Relaxed structures from a DFT study of interstitial H at the antiphase boundary on (110) in InAs (F-43m)

They can include metastable forms and reference structures, such as a clean host or a free molecule. Learned potentials proposed many of the starting structures, and made any amorphous part.

A guest at one site (As64HIn64, charge +1), relaxed in r2SCAN:
129
Lattice="8.6396 -6.1091 0 8.6396 6.1091 0 0 0 34.6394" pbc="T T T"
As 4.328 -1.293 0.916
In 6.508 -2.821 1.021
In 10.787 -2.696 0.971
As 8.613 -1.21 0.979
As 12.972 -1.228 0.994
In 6.477 3.335 1.023
As 8.639 4.865 0.985
In 10.778 3.314 1.07
In 4.795 -0.056 3.136
In 8.527 -5.881 3.155
As 6.445 -4.274 3.245
In 8.681 0.287 3.153
In 12.954 0.28 3.156
As 10.815 1.818 3.246
As 6.54 1.863 3.243
As 10.473 -4.056 3.258
H 3.081 1.169 3.254
As 8.604 -1.18 5.343
As 12.968 -1.208 5.329
As 8.633 4.887 5.338
As 4.325 -1.252 5.386
In 10.778 3.349 5.409
In 6.498 -2.779 5.455
In 10.777 -2.651 5.526
In 6.471 3.366 5.46
As 10.801 1.728 7.548
In 8.645 -5.974 7.619
As 6.484 -4.404 7.571
As 10.795 -4.381 7.563
In 12.954 0.141 7.614
In 4.329 0.172 7.637
In 8.639 0.157 7.629
As 6.486 1.734 7.577
As 10.799 -3.251 9.74
As 6.481 -3.247 9.732
In 4.315 -1.681 9.694
In 8.642 -1.674 9.699
In 12.953 -1.669 9.702
As 6.477 2.874 9.745
As 10.8 2.854 9.727
In 8.647 4.433 9.703
As 4.323 -0.303 11.942
As 8.64 -0.3 11.947
In 2.162 1.21 11.878
In 6.481 1.214 11.875
In 10.801 1.212 11.874
In 15.121 1.215 11.873
As 8.641 5.81 11.948
As 12.961 -0.298 11.95
As 6.482 -3.336 14.014
As 10.802 -3.336 14.014
As 6.481 2.773 14.015
As 10.801 2.774 14.012
In 4.322 -1.816 14.105
In 8.641 -1.815 14.108
In 12.961 -1.816 14.109
In 8.64 4.293 14.108
As 4.322 -0.281 16.243
As 8.642 -0.281 16.245
As 12.961 -0.28 16.246
In 2.162 1.242 16.179
In 6.482 1.241 16.18
In 10.802 1.242 16.178
In 15.122 1.242 16.179
As 8.642 5.828 16.246
As 6.482 -3.335 18.331
As 10.802 -3.336 18.332
As 6.482 2.774 18.332
As 10.802 2.774 18.331
In 4.322 -1.813 18.404
In 8.643 -1.813 18.405
In 12.962 -1.813 18.406
In 8.642 4.296 18.405
In 2.163 1.238 20.475
In 6.483 1.238 20.475
In 10.803 1.238 20.475
In 15.123 1.238 20.475
As 4.323 -0.283 20.563
As 8.643 -0.283 20.563
As 12.963 -0.283 20.564
As 8.643 5.826 20.563
As 6.483 -3.355 22.628
As 10.803 -3.356 22.628
As 6.483 2.754 22.628
As 10.803 2.753 22.629
In 4.323 -1.843 22.711
In 8.643 -1.842 22.711
In 12.963 -1.842 22.711
In 8.643 4.267 22.711
As 4.324 -0.193 24.841
As 8.644 -0.192 24.841
As 12.964 -0.192 24.841
As 8.644 5.917 24.841
In 2.164 1.38 24.882
In 6.484 1.38 24.881
In 10.804 1.381 24.883
In 15.124 1.381 24.882
In 6.485 -2.905 26.956
In 10.804 -2.902 26.955
As 4.325 -1.331 27.012
As 8.644 -1.329 27.013
As 12.964 -1.329 27.013
In 6.484 3.205 26.955
In 10.803 3.206 26.957
As 8.643 4.78 27.013
In 8.645 -5.785 29.129
In 4.325 0.321 29.129
In 8.646 0.323 29.13
In 12.963 0.324 29.13
As 6.484 -4.273 29.223
As 10.805 -4.274 29.221
As 6.484 1.836 29.221
As 10.805 1.838 29.224
As 4.323 -1.236 31.293
As 8.647 -1.235 31.292
As 12.958 -1.232 31.293
As 8.65 4.871 31.288
In 6.487 -2.754 31.366
In 10.804 -2.762 31.366
In 10.806 3.345 31.374
In 6.482 3.364 31.356
In 8.648 -5.833 33.444
In 4.339 0.316 33.426
In 8.644 0.299 33.438
As 6.491 -4.314 33.505
As 10.802 -4.299 33.526
In 12.96 0.286 33.451
As 6.492 1.827 33.51
As 10.805 1.819 33.536

A guest at one site (As64HIn64, charge +1), relaxed in r2SCAN:
129
Lattice="8.6396 -6.1091 0 8.6396 6.1091 0 0 0 34.6394" pbc="T T T"
In 10.804 -2.772 1.045
In 6.469 -2.737 1.034
As 4.318 -1.221 0.962
As 8.647 -1.241 0.969
As 12.957 -1.248 0.96
In 6.484 3.35 1.05
In 10.802 3.367 1.037
As 8.638 4.886 0.994
In 8.664 0.374 3.03
In 4.334 0.288 3.101
In 12.949 0.26 3.099
In 8.665 -5.829 3.154
As 6.479 -4.314 3.187
As 10.815 -4.291 3.227
As 6.478 1.831 3.232
As 10.836 1.856 3.217
H 7.79 -1.964 5.269
As 4.258 -1.164 5.324
As 13.021 -1.186 5.309
As 8.974 -0.991 5.289
As 8.632 4.903 5.32
In 5.999 -3.074 5.438
In 10.94 -2.78 5.394
In 6.5 3.365 5.4
In 10.759 3.368 5.404
As 10.818 -4.382 7.543
As 6.478 1.735 7.538
In 8.695 -5.998 7.604
As 6.484 -4.462 7.62
In 4.334 0.14 7.642
In 12.926 0.096 7.626
As 10.81 1.741 7.557
In 8.644 0.182 7.669
As 10.791 -3.268 9.73
In 4.307 -1.677 9.716
In 8.635 -1.696 9.696
In 12.948 -1.701 9.718
As 6.481 2.854 9.724
As 10.799 2.857 9.741
In 8.638 4.431 9.711
As 6.464 -3.252 9.75
As 8.635 -0.312 11.941
In 2.153 1.204 11.881
In 6.481 1.212 11.873
In 10.795 1.204 11.878
In 15.114 1.205 11.89
As 4.319 -0.3 11.957
As 12.955 -0.309 11.952
As 8.633 5.801 11.956
As 6.476 -3.339 14.021
As 10.795 -3.341 14.016
As 6.477 2.766 14.016
As 10.796 2.766 14.016
In 4.315 -1.821 14.116
In 8.636 -1.819 14.111
In 12.956 -1.823 14.115
In 8.635 4.285 14.118
As 8.637 -0.285 16.247
As 12.957 -0.286 16.249
In 2.156 1.238 16.185
In 6.476 1.236 16.185
In 10.797 1.238 16.186
In 15.116 1.237 16.188
As 4.316 -0.285 16.251
As 8.637 5.824 16.251
As 6.477 -3.338 18.338
As 10.797 -3.338 18.336
As 6.477 2.77 18.335
As 10.797 2.77 18.336
In 4.317 -1.816 18.414
In 8.637 -1.816 18.412
In 12.957 -1.816 18.413
In 8.637 4.292 18.414
In 2.158 1.237 20.483
In 6.478 1.237 20.483
In 10.798 1.236 20.484
In 15.118 1.236 20.485
As 4.318 -0.284 20.569
As 8.638 -0.285 20.568
As 12.958 -0.284 20.569
As 8.638 5.825 20.569
As 6.479 -3.356 22.636
As 10.798 -3.356 22.635
As 6.479 2.753 22.634
As 10.798 2.753 22.635
In 4.319 -1.842 22.72
In 8.638 -1.842 22.719
In 12.958 -1.842 22.72
In 8.638 4.267 22.721
As 4.32 -0.19 24.847
As 8.639 -0.19 24.846
As 12.959 -0.19 24.847
As 8.639 5.919 24.848
In 2.159 1.383 24.892
In 6.479 1.383 24.892
In 10.799 1.383 24.892
In 15.119 1.383 24.894
In 6.48 -2.9 26.968
In 10.8 -2.9 26.966
As 4.32 -1.327 27.018
As 8.64 -1.326 27.018
As 12.959 -1.326 27.019
In 6.48 3.209 26.966
In 10.799 3.209 26.967
As 8.64 4.783 27.021
In 8.641 -5.781 29.14
In 4.321 0.326 29.137
In 8.64 0.329 29.136
In 12.96 0.327 29.137
As 6.48 -4.269 29.233
As 10.802 -4.268 29.231
As 6.48 1.842 29.231
As 10.8 1.842 29.232
As 4.322 -1.231 31.295
As 8.64 -1.232 31.291
As 12.961 -1.229 31.297
As 8.641 4.881 31.3
In 6.481 -2.754 31.381
In 10.801 -2.751 31.377
In 6.483 3.359 31.377
In 10.8 3.358 31.379
In 4.327 0.313 33.435
In 8.642 0.297 33.439
In 12.959 0.305 33.444
In 8.64 -5.814 33.454
As 6.483 -4.287 33.539
As 10.798 -4.289 33.529
As 6.489 1.828 33.533
As 10.799 1.825 33.535

A guest at one site (As64HIn64, charge +1), relaxed in r2SCAN:
129
Lattice="8.6396 -6.1091 0 8.6396 6.1091 0 0 0 34.6394" pbc="T T T"
As 8.642 -1.247 0.936
As 4.33 -1.206 0.966
As 12.954 -1.206 0.966
In 6.466 3.385 1.032
In 10.818 3.386 1.032
As 8.642 4.889 0.993
In 6.456 -2.759 1.063
In 10.828 -2.759 1.063
In 8.642 0.628 2.744
In 8.642 -5.809 3.143
In 4.31 0.266 3.136
In 12.973 0.266 3.136
As 6.476 -4.29 3.231
As 10.808 -4.29 3.231
As 6.422 1.879 3.241
As 10.861 1.879 3.241
H 8.643 -0.906 4.161
As 4.325 -1.208 5.323
As 12.958 -1.208 5.323
As 8.642 4.925 5.32
In 6.497 3.41 5.43
In 10.787 3.41 5.43
In 6.38 -2.852 5.45
In 10.904 -2.853 5.451
As 8.642 -1.454 5.604
As 6.462 1.748 7.545
As 10.821 1.748 7.545
In 8.642 -5.986 7.62
As 6.458 -4.442 7.588
As 10.826 -4.443 7.588
In 4.352 0.103 7.627
In 12.932 0.103 7.627
In 8.642 0.236 7.679
As 6.487 -3.274 9.74
As 10.796 -3.273 9.74
In 4.337 -1.698 9.714
In 8.642 -1.693 9.685
In 12.947 -1.698 9.714
As 6.479 2.855 9.735
As 10.805 2.855 9.735
In 8.642 4.426 9.707
As 8.642 -0.316 11.938
In 2.157 1.199 11.885
In 6.482 1.201 11.873
In 10.801 1.201 11.873
In 15.126 1.198 11.885
As 4.321 -0.31 11.952
As 12.962 -0.31 11.952
As 8.642 5.791 11.957
As 6.482 -3.344 14.018
As 10.802 -3.344 14.018
As 6.482 2.762 14.013
As 10.802 2.761 14.014
In 4.321 -1.825 14.112
In 8.642 -1.824 14.107
In 12.963 -1.825 14.112
In 8.642 4.279 14.118
As 4.321 -0.288 16.248
As 8.642 -0.287 16.244
As 12.963 -0.288 16.248
In 2.161 1.236 16.185
In 6.481 1.234 16.182
In 10.803 1.234 16.182
In 15.122 1.236 16.185
As 8.642 5.822 16.25
As 6.482 -3.338 18.335
As 10.802 -3.338 18.335
As 6.482 2.77 18.333
As 10.801 2.77 18.333
In 4.321 -1.817 18.411
In 8.642 -1.816 18.407
In 12.962 -1.817 18.411
In 8.642 4.292 18.411
In 2.162 1.238 20.481
In 6.482 1.238 20.479
In 10.802 1.238 20.479
In 15.122 1.238 20.481
As 4.322 -0.283 20.566
As 8.642 -0.283 20.563
As 12.962 -0.283 20.566
As 8.642 5.826 20.567
As 6.482 -3.353 22.632
As 10.802 -3.353 22.632
As 6.482 2.757 22.631
As 10.802 2.757 22.631
In 4.322 -1.839 22.716
In 8.642 -1.839 22.713
In 12.961 -1.839 22.716
In 8.642 4.27 22.717
As 4.322 -0.185 24.844
As 8.642 -0.185 24.84
As 12.961 -0.185 24.844
As 8.642 5.923 24.845
In 2.162 1.387 24.889
In 6.482 1.388 24.887
In 10.801 1.388 24.887
In 15.122 1.387 24.889
In 6.481 -2.895 26.963
In 10.802 -2.895 26.963
As 4.322 -1.32 27.016
As 8.642 -1.32 27.012
As 12.961 -1.32 27.016
In 6.482 3.216 26.961
In 10.801 3.216 26.961
As 8.642 4.79 27.019
In 8.642 -5.771 29.135
In 4.323 0.334 29.132
In 8.642 0.341 29.12
In 12.961 0.334 29.132
As 6.48 -4.26 29.231
As 10.804 -4.26 29.231
As 6.481 1.851 29.229
As 10.803 1.851 29.229
As 4.321 -1.219 31.295
As 8.642 -1.231 31.27
As 12.963 -1.219 31.295
As 8.642 4.893 31.298
In 6.477 -2.746 31.378
In 10.806 -2.746 31.378
In 6.485 3.37 31.374
In 10.799 3.37 31.374
In 4.322 0.324 33.435
In 8.642 0.307 33.401
In 12.962 0.324 33.435
In 8.642 -5.806 33.456
As 6.488 -4.272 33.54
As 10.795 -4.272 33.54
As 6.487 1.837 33.532
As 10.797 1.837 33.532

A guest at one site (As64HIn64, charge +1), relaxed in r2SCAN:
129
Lattice="8.6396 -6.1091 0 8.6396 6.1091 0 0 0 34.6394" pbc="T T T"
In 6.486 -2.747 1.047
In 10.799 -2.748 1.047
As 4.324 -1.227 0.987
As 8.642 -1.222 0.989
As 12.961 -1.227 0.987
As 8.643 4.877 0.972
In 6.479 3.358 1.05
In 10.806 3.357 1.05
In 8.642 -5.803 3.094
In 4.321 0.317 3.113
In 8.642 0.307 3.128
In 12.963 0.317 3.113
As 6.486 -4.277 3.22
As 10.798 -4.277 3.221
As 6.484 1.832 3.226
As 10.8 1.832 3.226
As 8.642 4.858 5.241
In 6.473 -2.699 5.345
In 10.811 -2.698 5.346
As 4.319 -1.189 5.283
As 8.642 -1.2 5.297
As 12.967 -1.189 5.283
In 6.453 3.371 5.38
In 10.831 3.372 5.379
In 8.642 -5.673 7.217
As 6.409 -4.322 7.515
As 10.875 -4.322 7.516
As 6.49 1.726 7.519
As 10.793 1.728 7.518
In 4.346 0.126 7.562
In 8.642 0.136 7.57
In 12.937 0.126 7.562
H 8.637 5.345 8.618
As 10.793 -3.25 9.722
As 6.491 -3.249 9.722
In 8.643 -1.659 9.669
In 4.346 -1.648 9.678
In 12.938 -1.649 9.678
As 6.409 2.799 9.726
As 10.875 2.799 9.725
In 8.642 4.151 10.023
As 8.641 -0.323 11.943
In 2.191 1.215 11.861
In 6.472 1.176 11.896
In 10.81 1.175 11.895
In 15.091 1.216 11.86
As 4.317 -0.333 11.957
As 12.965 -0.333 11.957
As 8.641 5.838 11.999
As 6.483 -3.355 14.014
As 10.799 -3.355 14.014
As 6.485 2.755 14.02
As 10.797 2.755 14.019
In 4.32 -1.84 14.127
In 8.641 -1.83 14.112
In 12.962 -1.839 14.127
In 8.641 4.281 14.145
In 2.164 1.229 16.19
In 6.484 1.225 16.194
In 10.797 1.225 16.193
In 15.117 1.228 16.19
As 4.322 -0.296 16.254
As 8.641 -0.301 16.252
As 12.959 -0.296 16.254
As 8.641 5.819 16.268
As 6.48 -3.348 18.339
As 10.802 -3.349 18.339
As 6.48 2.76 18.341
As 10.801 2.76 18.341
In 4.321 -1.825 18.422
In 8.641 -1.828 18.421
In 12.961 -1.825 18.422
In 8.641 4.281 18.429
In 2.162 1.228 20.492
In 6.481 1.227 20.493
In 10.801 1.227 20.493
In 15.12 1.229 20.492
As 4.321 -0.293 20.575
As 8.641 -0.294 20.573
As 12.961 -0.293 20.575
As 8.641 5.817 20.578
As 6.481 -3.362 22.641
As 10.801 -3.362 22.641
As 6.481 2.746 22.641
As 10.801 2.746 22.641
In 4.321 -1.849 22.731
In 8.641 -1.848 22.73
In 12.961 -1.849 22.731
In 8.641 4.26 22.733
As 4.321 -0.194 24.853
As 8.641 -0.194 24.853
As 12.961 -0.194 24.853
In 2.161 1.38 24.903
In 6.481 1.379 24.903
In 10.801 1.379 24.903
In 15.121 1.38 24.903
As 8.641 5.915 24.854
In 6.481 -2.902 26.976
In 10.801 -2.902 26.976
As 4.321 -1.328 27.027
As 8.641 -1.328 27.027
As 12.961 -1.328 27.027
In 6.481 3.207 26.977
In 10.801 3.207 26.977
As 8.641 4.781 27.026
In 8.642 -5.783 29.148
In 4.322 0.327 29.149
In 8.642 0.326 29.15
In 12.962 0.327 29.149
As 6.482 -4.269 29.239
As 10.801 -4.269 29.239
As 6.482 1.84 29.239
As 10.802 1.84 29.239
As 4.322 -1.229 31.305
As 8.642 -1.229 31.307
As 12.962 -1.229 31.305
As 8.642 4.879 31.302
In 6.482 -2.75 31.387
In 10.802 -2.75 31.387
In 6.481 3.358 31.388
In 10.802 3.358 31.388
In 8.642 -5.803 33.451
As 6.482 -4.283 33.539
As 10.802 -4.283 33.539
In 4.322 0.303 33.458
In 8.642 0.305 33.459
In 12.962 0.303 33.458
As 6.481 1.826 33.541
As 10.803 1.826 33.54

A guest at one site (As64HIn64, charge +1), relaxed in r2SCAN:
129
Lattice="8.6396 -6.1091 0 8.6396 6.1091 0 0 0 34.6394" pbc="T T T"
In 10.801 -2.75 0.965
In 6.487 -2.737 1.019
As 4.32 -1.225 0.978
As 8.647 -1.216 0.973
As 12.955 -1.215 0.973
In 6.475 3.372 1.019
In 10.801 3.356 1.047
As 8.642 4.884 0.978
In 8.6 -5.822 3.126
As 10.801 -4.335 3.114
In 4.362 0.287 3.126
In 8.627 0.338 3.098
In 12.974 0.338 3.098
As 6.485 -4.254 3.2
As 10.801 1.84 3.229
As 6.477 1.855 3.2
In 10.801 -2.459 4.891
As 4.317 -1.2 5.306
As 8.586 -1.162 5.288
As 13.016 -1.162 5.288
As 8.645 4.909 5.306
In 6.459 -2.751 5.374
In 6.503 3.358 5.374
In 10.801 3.379 5.393
H 10.801 -3.399 6.848
As 6.438 -4.372 7.534
As 6.525 1.737 7.534
As 10.801 1.745 7.537
In 4.454 0.08 7.609
In 8.68 0.133 7.611
In 12.922 0.133 7.611
In 17.147 0.08 7.609
As 2.161 1.52 7.843
As 6.481 -3.283 9.735
In 4.33 -1.701 9.719
In 8.626 -1.693 9.697
In 12.976 -1.693 9.697
As 6.482 2.827 9.735
As 10.801 2.849 9.728
In 8.633 4.408 9.719
As 10.801 -3.257 9.876
As 8.642 -0.318 11.947
As 12.96 -0.318 11.947
In 6.479 1.19 11.886
In 10.801 1.201 11.874
In 15.123 1.19 11.886
As 4.323 -0.328 11.966
In 2.162 1.177 11.973
As 8.64 5.781 11.966
As 6.485 -3.356 14.021
As 6.478 2.753 14.021
As 10.801 2.75 14.02
As 10.801 -3.343 14.069
In 4.322 -1.842 14.127
In 8.637 -1.826 14.117
In 12.965 -1.826 14.117
In 8.64 4.267 14.126
In 2.162 1.224 16.22
In 6.477 1.227 16.192
In 10.801 1.225 16.191
In 15.125 1.227 16.192
As 4.321 -0.3 16.257
As 8.639 -0.293 16.253
As 12.964 -0.293 16.253
As 8.642 5.81 16.257
As 6.483 -3.348 18.34
As 6.48 2.762 18.34
As 10.801 2.761 18.339
As 10.801 -3.343 18.356
In 4.322 -1.828 18.421
In 8.64 -1.823 18.418
In 12.962 -1.823 18.418
In 8.641 4.281 18.421
In 2.161 1.228 20.496
In 6.48 1.229 20.487
In 10.801 1.229 20.487
In 15.122 1.229 20.487
As 4.321 -0.293 20.573
As 8.64 -0.29 20.571
As 12.961 -0.29 20.571
As 8.641 5.816 20.573
As 6.482 -3.36 22.635
As 10.801 -3.359 22.639
As 6.48 2.749 22.635
As 10.801 2.749 22.635
In 4.321 -1.849 22.724
In 8.641 -1.846 22.722
In 12.961 -1.846 22.722
In 8.64 4.26 22.724
As 4.321 -0.194 24.846
As 8.64 -0.191 24.845
As 12.961 -0.191 24.845
As 8.641 5.915 24.846
In 2.161 1.379 24.892
In 6.48 1.38 24.892
In 10.801 1.381 24.893
In 15.122 1.38 24.892
In 6.482 -2.9 26.962
In 10.801 -2.898 26.957
As 4.321 -1.329 27.018
As 8.641 -1.325 27.017
As 12.96 -1.325 27.017
In 6.479 3.209 26.962
In 10.801 3.208 26.965
As 8.64 4.78 27.018
In 8.64 -5.782 29.135
In 4.322 0.327 29.135
In 8.64 0.331 29.134
In 12.961 0.331 29.134
As 6.482 -4.267 29.225
As 10.8 -4.27 29.216
As 6.479 1.842 29.225
As 10.8 1.843 29.23
In 10.8 -2.741 31.349
As 4.323 -1.229 31.293
As 8.64 -1.223 31.292
As 12.961 -1.223 31.292
As 8.639 4.88 31.293
In 6.483 -2.749 31.369
In 6.478 3.36 31.369
In 10.8 3.363 31.374
In 8.635 -5.809 33.444
In 4.326 0.3 33.444
In 8.644 0.311 33.441
In 12.957 0.311 33.441
As 6.481 -4.281 33.524
As 10.8 -4.293 33.485
As 6.48 1.828 33.524
As 10.8 1.835 33.53

A guest at one site (As64HIn64, charge +1, net moment 1 μB), relaxed in r2SCAN:
129
Lattice="8.6396 -6.1091 0 8.6396 6.1091 0 0 0 34.6394" pbc="T T T"
In 10.8 -2.797 0.995
As 4.321 -1.291 0.973
As 8.642 -1.271 0.988
As 12.959 -1.271 0.988
As 8.641 4.818 0.973
In 6.488 -2.801 1.053
In 6.473 3.308 1.053
In 10.8 3.297 1.055
In 8.643 -5.869 3.119
As 10.8 -4.341 3.128
In 4.319 0.241 3.119
In 8.635 0.263 3.141
In 12.966 0.263 3.141
As 6.495 -4.338 3.208
As 6.466 1.771 3.208
As 10.8 1.777 3.223
In 10.8 -2.735 5.227
As 4.349 -1.296 5.261
As 8.636 -1.235 5.308
As 12.963 -1.235 5.308
As 8.611 4.813 5.261
In 6.507 -2.797 5.366
In 6.453 3.312 5.366
In 10.8 3.339 5.375
As 2.16 1.513 7.094
In 8.611 -6.021 7.506
As 6.479 -4.398 7.537
In 4.35 0.088 7.507
As 6.481 1.711 7.537
As 10.8 1.721 7.535
In 8.651 0.132 7.584
In 12.949 0.131 7.585
H 10.799 -3.816 8.62
As 6.479 -3.234 9.705
In 4.309 -1.655 9.658
In 8.61 -1.611 9.735
In 12.989 -1.612 9.736
As 6.481 2.875 9.705
As 10.799 2.865 9.707
In 8.651 4.455 9.657
As 10.799 -3.036 10.148
As 4.324 -0.288 11.934
In 10.799 1.247 11.867
In 6.453 1.274 11.877
In 15.146 1.274 11.877
As 8.636 5.821 11.934
As 8.611 -0.227 11.981
As 12.988 -0.226 11.981
In 2.16 1.213 12.014
As 6.495 -3.293 14.034
As 6.465 2.816 14.034
As 10.8 2.809 14.019
As 10.8 -3.291 14.115
In 4.326 -1.785 14.102
In 8.642 -1.762 14.124
In 12.957 -1.762 14.124
In 8.634 4.324 14.102
In 2.16 1.275 16.248
In 6.472 1.279 16.189
In 10.8 1.29 16.187
In 15.127 1.279 16.189
As 4.319 -0.251 16.254
As 8.64 -0.231 16.269
As 12.96 -0.231 16.269
As 8.641 5.858 16.254
As 6.485 -3.299 18.351
As 10.8 -3.29 18.388
In 4.325 -1.778 18.41
In 8.639 -1.77 18.418
In 12.962 -1.77 18.418
As 6.476 2.81 18.351
As 10.8 2.815 18.352
In 8.637 4.331 18.41
In 2.161 1.267 20.509
In 6.478 1.273 20.488
In 10.801 1.273 20.486
In 15.123 1.273 20.488
As 4.322 -0.251 20.579
As 8.64 -0.244 20.584
As 12.962 -0.244 20.584
As 8.64 5.858 20.579
As 6.483 -3.33 22.655
As 10.801 -3.326 22.666
In 4.322 -1.819 22.715
In 8.64 -1.814 22.718
In 12.962 -1.814 22.718
As 6.479 2.779 22.655
As 10.801 2.779 22.654
In 8.64 4.291 22.715
As 4.321 -0.184 24.863
As 8.64 -0.179 24.864
As 12.962 -0.18 24.864
In 2.161 1.384 24.9
In 6.479 1.388 24.897
In 10.801 1.389 24.896
In 15.123 1.388 24.897
As 8.641 5.925 24.863
In 6.483 -2.909 26.984
In 10.801 -2.905 26.982
As 4.322 -1.341 27.018
As 8.641 -1.337 27.019
As 12.961 -1.337 27.019
In 6.479 3.201 26.984
In 10.801 3.2 26.986
As 8.64 4.768 27.018
In 8.64 -5.816 29.164
As 6.483 -4.299 29.226
As 10.801 -4.304 29.216
In 4.322 0.294 29.164
In 8.64 0.298 29.167
In 12.962 0.298 29.167
As 6.48 1.81 29.226
As 10.801 1.809 29.227
As 4.323 -1.277 31.297
As 8.64 -1.27 31.302
As 12.962 -1.27 31.302
As 8.64 4.832 31.297
In 6.484 -2.794 31.393
In 10.801 -2.787 31.373
In 6.478 3.315 31.393
In 10.801 3.315 31.395
In 8.64 -5.86 33.464
As 6.485 -4.332 33.531
As 10.801 -4.34 33.494
In 4.322 0.249 33.464
In 8.637 0.257 33.472
In 12.964 0.257 33.472
As 6.476 1.778 33.531
As 10.801 1.774 33.53
